Relaxed structures: Pm-3m PrCd(110) on Fm-3m Mg2Ge(110)

4 cells of PrCd(110) on 3 of Mg2Ge(110), with [001] along [1-1-2]; the film is strained by +0.9% and +0.9% in the plane and −0.8% along its normal. The learned potential PET-MAD placed the film on the substrate, for up to three pairs of terminations. DFT then relaxed up to 6 Å on each side of the interface, with the rest of the substrate held and the rest of the film rigid, and the same atoms of each slab alone.

The strained slab of Pm-3m PrCd(110) alone (20 Cd and 20 Pr atoms), relaxed in r2SCAN+rVV10:
40
Lattice="4.4848 6.3425 0 -8.9696 6.3425 0 0 0 25.6" pbc="T T F"
Cd 1.1 3.185 7.439
Cd -3.388 6.352 7.44
Cd 3.34 6.352 7.439
Cd -1.142 9.528 7.439
Pr -2.263 3.182 7.506
Pr -6.748 6.353 7.538
Pr -0.021 6.353 7.538
Pr -4.505 9.524 7.506
Pr 0.021 1.568 10.076
Cd -1.162 4.715 10.12
Pr -4.532 4.787 10.08
Pr 2.196 4.786 10.079
Pr -2.221 7.91 10.076
Cd -5.583 7.975 10.12
Cd 1.144 7.975 10.12
Cd -3.404 11.057 10.12
Pr -2.267 3.185 12.817
Cd 1.096 3.185 12.817
Pr -6.752 6.356 12.817
Cd -3.388 6.356 12.817
Pr -0.025 6.357 12.817
Cd 3.339 6.357 12.817
Pr -4.51 9.528 12.817
Cd -1.146 9.528 12.817
Pr -0.027 1.589 15.5
Pr -4.511 4.76 15.5
Pr 2.216 4.76 15.5
Pr -2.269 7.932 15.5
Cd -1.141 4.772 15.739
Cd -5.626 7.943 15.739
Cd 1.101 7.943 15.739
Cd -3.384 11.115 15.739
Cd 1.111 3.175 18.18
Cd -3.374 6.346 18.18
Cd 3.353 6.346 18.18
Cd -1.132 9.518 18.18
Pr -2.254 3.175 18.394
Pr -6.739 6.346 18.394
Pr -0.012 6.346 18.394
Pr -4.496 9.518 18.394
